Relaxed structures: R-3c InF3(01-12) on I-42d AgAlTe2(101)

3 cells of InF3(01-12) on 2 of AgAlTe2(101), with [2-201] along [11-1]; the film is strained by +0.9% and −2.5% in the plane and +0.6% along its normal. The learned potential PET-MAD placed the film on the substrate, for up to three pairs of terminations. DFT then relaxed up to 6 Å on each side of the interface, with the rest of the substrate held and the rest of the film rigid, and the same atoms of each slab alone.

The interface (16 Ag, 16 Al, 90 F, 30 In and 32 Te atoms), relaxed in r2SCAN+rVV10:
184
Lattice="-3.1689 6.7986 0 -9.5066 -6.7986 0 0 0 53.76" pbc="T T F"
Te -5.392 -2.876 6.723
Te -2.223 3.923 6.723
Ag -9.743 -4.374 7.541
Ag -6.574 2.425 7.541
Ag -9.886 -1.518 8.193
Ag -3.548 -1.518 8.193
Te -10.927 1.103 8.653
Te -4.589 1.103 8.653
Al -6.248 -3.535 9.07
Al -3.079 3.264 9.07
Te -7.747 -1.505 9.892
Te -4.579 5.293 9.892
Al -9.491 -6.187 10.572
Al -6.322 0.611 10.572
Te -7.912 2.606 11.143
Te -1.575 2.606 11.143
Ag -9.507 -2.064 11.974
Ag -3.169 -2.064 11.974
Te -11.22 0.005 12.675
Te -4.882 0.005 12.675
Ag -9.507 2.074 13.376
Ag -3.169 2.074 13.376
Te -7.922 -2.596 14.191
Te -4.753 4.203 14.191
Al -6.338 -0.587 14.778
Al -3.169 6.212 14.778
Te -7.794 1.482 15.479
Te -1.456 1.482 15.479
Al -9.507 -3.247 16.18
Al -6.338 3.551 16.18
Te -11.091 -1.238 16.767
Te -4.753 -1.238 16.767
Ag -9.507 0.89 17.582
Ag -3.169 0.89 17.582
Te -8.051 -3.839 18.282
Te -4.882 2.959 18.282
Ag -6.338 -1.77 18.983
Ag -3.169 5.028 18.983
Te -7.922 0.359 19.798
Te -1.584 0.359 19.798
Al -9.507 -4.431 20.385
Al -6.338 2.368 20.385
Te -10.963 -2.362 21.086
Te -4.625 -2.362 21.086
Al -9.507 -0.293 21.787
Al -3.169 -0.293 21.787
Te -7.922 -5.083 22.374
Te -4.753 1.716 22.374
Ag -3.383 4.108 23.15
Ag -6.298 -2.971 23.198
Te -8.052 -0.933 23.904
Te -2.179 -0.983 24.071
Ag -9.587 -6.088 24.294
Ag -6.295 1.132 24.601
Te -1.695 3.029 25.136
Te -7.869 3.322 25.455
Al -9.71 -1.73 25.804
Te -11.134 0.292 26.523
Al -3.841 -1.494 26.963
Al -9.573 2.215 27.073
Te -5.053 0.914 27.207
Al -3.311 2.953 27.155
Te -7.862 -2.459 27.614
Te -4.452 5.3 27.589
F -4.557 -1.953 28.504
F -2.272 3.022 28.544
F -8.964 1.625 28.606
F -6.031 3.186 29.74
F -0.823 1.105 29.842
F -11.14 -0.533 29.931
F -8.233 -0.683 30.086
F -3.704 1.254 30.09
F -6.04 -3.275 30.346
In -5.784 1.202 30.282
In -3.712 5.877 30.284
In -8.115 -2.761 30.38
In -4.226 -2.297 30.575
In -9.605 0.772 30.557
In -2.126 2.467 30.618
F -10.116 -2.984 30.939
F -2.592 -1.095 30.936
F -5.563 -0.733 30.915
F -8 -4.795 30.973
F -7.711 1.563 31.04
F -3.455 3.957 31.064
F -5.332 1.9 32.249
F -3.319 6.496 32.266
F -7.669 -2.35 32.384
F -9.719 -0.25 32.368
F -4.319 -2.893 32.515
F -2.203 1.668 32.491
F -11.498 -2.428 33.626
F -4.133 -0.177 33.62
F -9.413 2.127 33.602
F -7.117 0.227 33.75
F -9.224 -4.32 33.754
F -4.991 4.731 33.77
In -3.306 5.851 34.249
In -7.537 -3.212 34.272
In -3.83 -2.074 34.331
In -9.12 0.188 34.297
In -5.42 1.321 34.251
In -1.72 2.456 34.33
F -5.841 -2.148 34.847
F -11.122 0.119 34.847
F -3.728 2.385 34.847
F -8.824 -1.752 34.94
F -1.43 0.514 34.94
F -6.712 2.78 34.94
F -7.515 -4.069 36.179
F -10.665 -3.746 36.194
F -3.272 -1.48 36.194
F -5.402 0.463 36.179
F -8.553 0.786 36.194
F -3.29 4.996 36.179
F -9.359 -6.067 37.428
F -7.246 -1.535 37.428
F -5.134 2.997 37.428
F -4.953 -3.415 37.524
F -10.234 -1.149 37.524
F -2.84 1.117 37.524
In -6.958 -3.465 38.091
In -8.544 -0.07 38.087
In -4.845 1.067 38.091
In -1.15 2.196 38.087
In -6.431 4.462 38.087
In -2.733 5.599 38.091
F -8.963 -3.527 38.653
F -4.553 -0.866 38.746
F -6.851 1.005 38.653
F -9.834 1.4 38.746
F -2.44 3.666 38.746
F -4.738 5.537 38.653
F -6.394 -2.86 40
F -8.525 -0.916 39.985
F -11.675 -0.594 40
F -1.131 1.35 39.985
F -4.281 1.673 40
F -6.412 3.616 39.985
F -10.369 -2.915 41.234
F -2.975 -0.648 41.234
F -8.256 1.618 41.234
F -8.075 -4.795 41.33
F -5.963 -0.263 41.33
F -3.85 4.27 41.33
In -10.08 -4.845 41.896
In -6.385 -3.716 41.892
In -11.666 -1.45 41.892
In -7.968 -0.313 41.896
In -4.272 0.816 41.892
In -5.855 4.22 41.896
F -7.795 -2.294 42.431
F -0.401 -0.028 42.431
F -5.682 2.238 42.431
F -4.683 -2.662 42.461
F -9.964 -0.396 42.461
F -2.57 1.87 42.461
F -6.353 -4.536 43.827
F -9.554 -4.191 43.809
F -4.241 -0.004 43.827
F -7.442 0.342 43.809
F -2.128 4.529 43.827
F -5.329 4.874 43.809
F -6.278 -1.975 44.526
F -11.56 0.291 44.526
F -4.166 2.558 44.526
F -9.123 -1.413 45.602
F -1.729 0.853 45.602
F -7.01 3.12 45.602
In -9.398 -5.064 45.685
In -5.895 -3.69 45.678
In -11.177 -1.424 45.678
In -7.286 -0.532 45.685
In -3.783 0.843 45.678
In -5.173 4.001 45.685
F -10.642 -3.393 46.328
F -3.248 -1.127 46.328
F -8.53 1.139 46.328
F -7.825 -3.982 46.353
F -5.712 0.55 46.353
F -3.6 5.082 46.353
F -6.371 -2.021 46.971
F -11.652 0.245 46.971
F -4.258 2.511 46.971

The strained slab of R-3c InF3(01-12) alone (90 F and 30 In atoms), relaxed in r2SCAN+rVV10:
120
Lattice="-3.1689 6.7986 0 -9.5066 -6.7986 0 0 0 32" pbc="T T F"
F -7.559 -4.916 7.128
F -5.446 -0.383 7.128
F -3.333 4.149 7.126
F -6.125 -2.941 7.761
F -8.593 -1.279 7.784
F -11.406 -0.675 7.761
F -1.198 0.987 7.782
F -4.012 1.591 7.761
F -6.481 3.253 7.782
In -8.051 -3.252 8.414
In -4.545 -1.871 8.419
In -9.826 0.396 8.419
In -5.939 1.28 8.414
In -2.432 2.662 8.418
In -3.826 5.812 8.414
F -10.1 -3.261 8.516
F -2.706 -0.996 8.514
F -7.987 1.27 8.518
F -7.676 -4.963 9.575
F -5.562 -0.43 9.574
F -3.451 4.101 9.574
F -4.37 -2.745 10.29
F -7.567 -2.411 10.261
F -9.652 -0.478 10.29
F -2.258 1.789 10.29
F -5.455 2.121 10.261
F -3.342 6.654 10.261
F -9.256 -4.285 11.651
F -11.415 -2.385 11.661
F -4.022 -0.119 11.659
F -7.144 0.247 11.651
F -9.304 2.147 11.659
F -5.031 4.779 11.651
In -7.548 -3.234 12.187
In -3.864 -2.096 12.21
In -9.146 0.17 12.21
In -5.435 1.298 12.187
In -1.752 2.436 12.21
In -3.322 5.831 12.186
F -5.858 -2.153 12.757
F -8.841 -1.758 12.85
F -11.139 0.113 12.757
F -1.448 0.508 12.85
F -3.745 2.379 12.757
F -6.729 2.775 12.85
F -7.532 -4.074 14.089
F -10.683 -3.752 14.104
F -3.289 -1.486 14.104
F -5.42 0.458 14.089
F -8.57 0.781 14.104
F -3.307 4.99 14.089
F -9.376 -6.073 15.338
F -7.263 -1.54 15.338
F -5.151 2.992 15.338
F -4.97 -3.421 15.434
F -10.251 -1.154 15.434
F -2.857 1.112 15.434
In -6.975 -3.471 16
In -3.279 -2.342 15.996
In -8.561 -0.076 15.996
In -4.862 1.062 16
In -1.167 2.191 15.996
In -2.75 5.594 16
F -8.98 -3.533 16.563
F -6.868 1 16.563
F -4.755 5.532 16.563
F -4.57 -0.871 16.655
F -9.851 1.395 16.655
F -2.457 3.661 16.655
F -6.411 -2.865 17.909
F -8.542 -0.922 17.895
F -11.693 -0.599 17.909
F -1.148 1.345 17.895
F -4.298 1.667 17.909
F -6.429 3.611 17.895
F -10.386 -2.92 19.144
F -2.992 -0.654 19.144
F -8.273 1.613 19.144
F -8.092 -4.8 19.239
F -5.98 -0.268 19.239
F -3.867 4.264 19.239
In -10.098 -4.85 19.806
In -6.402 -3.721 19.802
In -11.683 -1.455 19.802
In -7.985 -0.318 19.806
In -4.289 0.811 19.802
In -5.872 4.215 19.806
F -7.812 -2.299 20.341
F -0.418 -0.033 20.341
F -5.699 2.233 20.341
F -4.7 -2.667 20.371
F -9.981 -0.401 20.371
F -2.587 1.865 20.371
F -6.371 -4.542 21.736
F -9.572 -4.196 21.719
F -4.258 -0.009 21.736
F -7.459 0.336 21.719
F -2.145 4.523 21.736
F -5.346 4.869 21.719
F -6.296 -1.98 22.435
F -11.577 0.286 22.435
F -4.183 2.552 22.435
F -9.14 -1.418 23.512
F -1.746 0.848 23.512
F -7.027 3.114 23.512
In -9.415 -5.069 23.595
In -5.912 -3.695 23.588
In -11.194 -1.429 23.588
In -7.303 -0.537 23.595
In -3.8 0.837 23.588
In -5.19 3.995 23.595
F -10.659 -3.399 24.238
F -3.265 -1.132 24.238
F -8.547 1.134 24.238
F -7.842 -3.988 24.263
F -5.729 0.545 24.263
F -3.617 5.077 24.263
F -6.388 -2.026 24.88
F -11.669 0.24 24.88
F -4.275 2.506 24.88

The interface (16 Ag, 16 Al, 90 F, 30 In and 32 Te atoms), relaxed in r2SCAN+rVV10:
184
Lattice="-3.1689 6.7986 0 -9.5066 -6.7986 0 0 0 53.76" pbc="T T F"
Te -11.02 1.178 6.646
Te -4.682 1.178 6.646
Te -7.873 -1.415 7.604
Te -4.704 5.383 7.604
Al -6.754 -3.708 7.898
Al -3.585 3.091 7.898
Al -9.503 -6.289 8.522
Al -6.334 0.51 8.522
Te -7.792 2.64 9.252
Te -1.454 2.64 9.252
Ag -9.36 -1.937 9.9
Ag -3.022 -1.937 9.9
Te -11.242 -0.021 10.672
Te -4.904 -0.021 10.672
Ag -9.527 2.061 11.351
Ag -3.189 2.061 11.351
Te -7.922 -2.596 12.194
Te -4.753 4.203 12.194
Al -6.338 -0.587 12.781
Al -3.169 6.212 12.781
Te -7.794 1.482 13.482
Te -1.456 1.482 13.482
Al -9.507 -3.247 14.183
Al -6.338 3.551 14.183
Te -11.091 -1.238 14.77
Te -4.753 -1.238 14.77
Ag -9.507 0.89 15.585
Ag -3.169 0.89 15.585
Te -8.051 -3.839 16.285
Te -4.882 2.959 16.285
Ag -6.338 -1.77 16.986
Ag -3.169 5.028 16.986
Te -7.922 0.359 17.801
Te -1.584 0.359 17.801
Al -9.507 -4.431 18.388
Al -6.338 2.368 18.388
Te -10.963 -2.362 19.089
Te -4.625 -2.362 19.089
Al -9.507 -0.293 19.79
Al -3.169 -0.293 19.79
Te -7.922 -5.083 20.377
Te -4.753 1.716 20.377
Ag -6.338 -2.954 21.192
Ag -3.169 3.845 21.192
Te -8.051 -0.885 21.893
Te -1.713 -0.885 21.893
Ag -9.507 -5.615 22.593
Ag -6.338 1.184 22.593
Te -7.878 3.341 23.391
Te -1.602 3.287 23.462
Al -9.519 -1.482 23.987
Al -3.142 -1.461 24.007
Te -4.678 0.565 24.719
Te -10.873 0.678 24.674
Al -6.269 -4.001 25.407
Al -3.221 2.629 25.454
Te -7.877 -1.998 25.969
Te -4.664 4.751 25.958
Ag -9.513 -6.543 26.638
Ag -6.4 0.339 26.845
Ag -9.519 -3.637 27.221
Ag -6.223 3.194 27.547
Te -2.147 1.645 27.638
Te -8.503 1.932 27.691
F -8.353 -5.621 28.719
F -6.346 -1.159 28.75
F -4.316 3.441 28.837
F -9.721 -3.174 29.827
F -2.441 -0.963 29.879
F -4.833 0.841 30.015
F -2.532 5.415 30.04
F -6.91 -3.558 30.292
F -7.801 0.956 30.338
In -2.811 1.031 30.409
In -8.007 3.013 30.451
In -8.534 -4.814 30.551
In -6.348 -0.473 30.642
In -4.325 4.38 30.607
In -10.138 -1.43 30.807
F -0.792 1 30.995
F -6.022 3.213 31.04
F -4.918 -1.843 31.179
F -8.156 -1.421 31.249
F -2.965 2.923 31.241
F -10.38 0.528 31.279
F -3.24 0.369 32.375
F -8.635 -4.009 32.463
F -6.266 0.41 32.524
F -8.482 2.523 32.469
F -4.303 5.141 32.516
F -10.771 -2.147 32.593
F -11.941 0.243 33.727
F -4.582 2.516 33.738
F -6.714 -2.045 33.755
F -8.969 -0.173 33.82
F -3.684 -2.367 33.874
F -1.573 2.119 33.884
In -9.072 -4.625 34.397
In -5.368 -3.484 34.372
In -10.662 -1.22 34.436
In -6.96 -0.095 34.397
In -3.274 1.032 34.353
In -4.845 4.441 34.403
F -7.068 -4.562 34.954
F -9.366 -2.691 35.046
F -1.972 -0.425 35.046
F -4.955 -0.03 34.954
F -7.253 1.841 35.046
F -2.843 4.502 34.954
F -9.637 -5.23 36.3
F -5.394 -2.641 36.286
F -7.525 -0.697 36.3
F -10.675 -0.375 36.286
F -3.281 1.892 36.286
F -5.412 3.835 36.3
F -10.944 -2.909 37.535
F -3.55 -0.643 37.535
F -8.831 1.623 37.535
F -7.956 -3.295 37.63
F -5.844 1.238 37.63
F -3.731 5.77 37.63
In -9.647 -4.374 38.193
In -5.951 -3.245 38.197
In -11.232 -0.979 38.197
In -7.534 0.159 38.193
In -3.838 1.288 38.197
In -5.421 4.691 38.193
F -9.227 -0.917 38.759
F -1.833 1.35 38.759
F -7.114 3.616 38.759
F -8.356 -5.844 38.852
F -6.244 -1.312 38.852
F -4.131 3.221 38.852
F -6.515 -3.85 40.106
F -9.665 -3.527 40.091
F -11.796 -1.584 40.106
F -2.271 -1.261 40.091
F -4.402 0.682 40.106
F -7.553 1.005 40.091
F -7.822 -1.529 41.341
F -0.427 0.737 41.341
F -5.709 3.003 41.341
F -4.834 -1.915 41.436
F -10.115 0.351 41.436
F -2.721 2.617 41.436
In -10.223 -4.131 42.003
In -6.524 -2.994 41.999
In -2.829 -1.865 42.003
In -11.806 -0.728 41.999
In -8.11 0.401 42.003
In -4.412 1.538 41.999
F -10.396 -2.15 42.537
F -3.002 0.116 42.537
F -8.283 2.382 42.537
F -8.226 -4.048 42.567
F -6.114 0.484 42.567
F -4.001 5.017 42.567
F -6.555 -2.174 43.933
F -8.636 -0.253 43.915
F -11.837 0.092 43.933
F -1.242 2.013 43.915
F -4.443 2.358 43.933
F -6.523 4.279 43.915
F -6.63 -4.735 44.632
F -4.518 -0.203 44.632
F -2.405 4.33 44.632
F -9.068 -3.031 45.708
F -1.674 -0.765 45.708
F -6.955 1.501 45.708
In -7.014 -3.02 45.785
In -3.511 -1.646 45.791
In -12.295 -0.754 45.785
In -8.792 0.62 45.791
In -4.901 1.512 45.785
In -1.398 2.886 45.791
F -9.661 -5.583 46.434
F -7.548 -1.051 46.434
F -5.436 3.482 46.434
F -5.084 -2.728 46.459
F -10.366 -0.461 46.459
F -2.971 1.805 46.459
F -4.426 -0.157 47.077
F -9.707 2.11 47.077
F -2.313 4.376 47.077
